Relaxed structures: Pm-3m FeCo(110) on Fddd TiSi2(111)

4 cells of FeCo(110) on 2 of TiSi2(111), with [1-1-1] along [10-1]; the film is strained by +3.7% and −4.1% in the plane and +0.2% along its normal. The learned potential PET-MAD placed the film on the substrate, for up to three pairs of terminations. DFT then relaxed up to 6 Å on each side of the interface, with the rest of the substrate held and the rest of the film rigid, and the same atoms of each slab alone.

The interface (24 Co, 24 Fe, 32 Si and 16 Ti atoms), relaxed in r2SCAN+rVV10:
96
Lattice="1.1995 4.729 0 -9.513 0 0 0 0 38.4" pbc="T T F"
Si -5.919 3.969 6.528
Si -1.162 3.969 6.528
Si -4.622 2.034 7.106
Si 0.135 2.034 7.106
Ti -8.252 4.309 7.451
Ti -3.495 4.309 7.451
Ti -7.077 1.538 8.251
Ti -2.32 1.538 8.251
Si -5.832 3.755 8.863
Si -1.075 3.755 8.863
Si -4.668 0.939 9.593
Si 0.089 0.939 9.593
Si -8.295 3.168 9.865
Si -3.538 3.168 9.865
Si -7.139 0.415 10.839
Si -2.382 0.415 10.839
Ti -5.882 2.582 11.149
Ti -1.125 2.582 11.149
Ti -8.272 4.511 12.056
Ti -3.515 4.511 12.056
Si -8.251 1.989 12.38
Si -3.495 1.989 12.38
Si -5.873 3.903 13.309
Si -1.116 3.903 13.309
Si -5.935 1.402 13.59
Si -1.179 1.402 13.59
Si -8.313 3.315 14.519
Si -3.557 3.315 14.519
Ti -8.293 0.793 14.843
Ti -3.536 0.793 14.843
Ti -5.944 2.724 15.759
Ti -1.189 2.727 15.768
Si -5.881 0.161 16.03
Si -1.126 0.165 16.032
Si -8.294 2.164 17.043
Si -3.534 2.169 17.045
Si -7.165 4.372 17.326
Si -2.401 4.383 17.335
Si -5.993 1.519 17.974
Si -1.218 1.516 17.999
Ti -4.804 3.765 18.694
Ti -0.032 3.767 18.704
Ti -8.198 0.965 19.472
Ti -3.429 1.005 19.481
Si -7.409 3.307 20.02
Si -2.656 3.362 19.98
Si -5.703 1.606 20.222
Si -0.911 1.731 20.248
Fe -0.032 0.178 21.846
Co -4.756 0.212 21.889
Fe -4.181 2.596 21.868
Co 0.572 2.578 21.901
Co -6.23 3.772 21.927
Fe -1.421 3.851 21.899
Fe -6.949 1.364 22.042
Co -2.141 1.438 22.031
Co -8.226 0.807 23.932
Fe -3.47 0.81 23.919
Co -5.519 2.006 23.912
Fe -0.757 2.019 23.925
Fe -7.607 3.192 23.909
Co -2.847 3.19 23.904
Fe -4.914 4.359 23.909
Co -0.162 4.378 23.908
Co -4.789 0.231 25.903
Fe -0.034 0.228 25.909
Fe -6.867 1.414 25.9
Co -2.11 1.414 25.897
Fe -4.186 2.597 25.9
Co 0.571 2.597 25.904
Co -6.264 3.777 25.901
Fe -1.51 3.781 25.904
Co -8.205 0.823 27.889
Fe -3.449 0.823 27.889
Co -5.527 2.005 27.889
Fe -0.771 2.005 27.889
Fe -7.606 3.187 27.889
Co -2.849 3.187 27.889
Fe -4.928 4.37 27.889
Co -0.171 4.37 27.889
Co -4.788 0.232 29.893
Fe -0.032 0.232 29.893
Fe -6.866 1.414 29.893
Co -2.11 1.414 29.893
Fe -4.188 2.596 29.893
Co 0.568 2.596 29.893
Co -6.267 3.779 29.893
Fe -1.51 3.779 29.893
Co -8.205 0.823 31.897
Fe -3.449 0.823 31.897
Co -5.527 2.005 31.897
Fe -0.771 2.005 31.897
Fe -7.606 3.187 31.897
Co -2.849 3.187 31.897
Fe -4.928 4.37 31.897
Co -0.171 4.37 31.897

The strained slab of Pm-3m FeCo(110) alone (24 Co and 24 Fe atoms), relaxed in r2SCAN+rVV10:
48
Lattice="1.1995 4.729 0 -9.513 0 0 0 0 23.04" pbc="T T F"
Fe -0.125 0.269 6.549
Fe -6.96 1.449 6.548
Fe -4.282 2.633 6.549
Fe -1.604 3.814 6.548
Co -4.88 0.268 6.621
Co -2.205 1.449 6.621
Co 0.476 2.633 6.621
Co -6.361 3.814 6.621
Co -8.299 0.859 8.548
Fe -3.543 0.859 8.531
Co -5.622 2.041 8.548
Fe -0.864 2.04 8.531
Fe -7.699 3.224 8.531
Co -2.942 3.223 8.548
Fe -5.021 4.405 8.531
Co -0.265 4.405 8.548
Co -4.882 0.268 10.537
Fe -0.125 0.268 10.535
Fe -6.96 1.451 10.536
Co -2.203 1.451 10.537
Fe -4.282 2.632 10.535
Co 0.474 2.632 10.537
Co -6.36 3.815 10.537
Fe -1.604 3.815 10.536
Co -8.299 0.859 12.522
Fe -3.543 0.859 12.522
Co -5.621 2.041 12.522
Fe -0.865 2.041 12.522
Fe -7.699 3.223 12.522
Co -2.943 3.223 12.522
Fe -5.021 4.406 12.522
Co -0.265 4.406 12.522
Co -4.882 0.268 14.526
Fe -0.125 0.268 14.526
Fe -6.96 1.45 14.526
Co -2.204 1.45 14.526
Fe -4.282 2.632 14.526
Co 0.474 2.632 14.526
Co -6.36 3.815 14.526
Fe -1.604 3.815 14.526
Co -8.299 0.859 16.53
Fe -3.543 0.859 16.53
Co -5.621 2.041 16.53
Fe -0.865 2.041 16.53
Fe -7.699 3.223 16.53
Co -2.943 3.223 16.53
Fe -5.021 4.406 16.53
Co -0.265 4.406 16.53
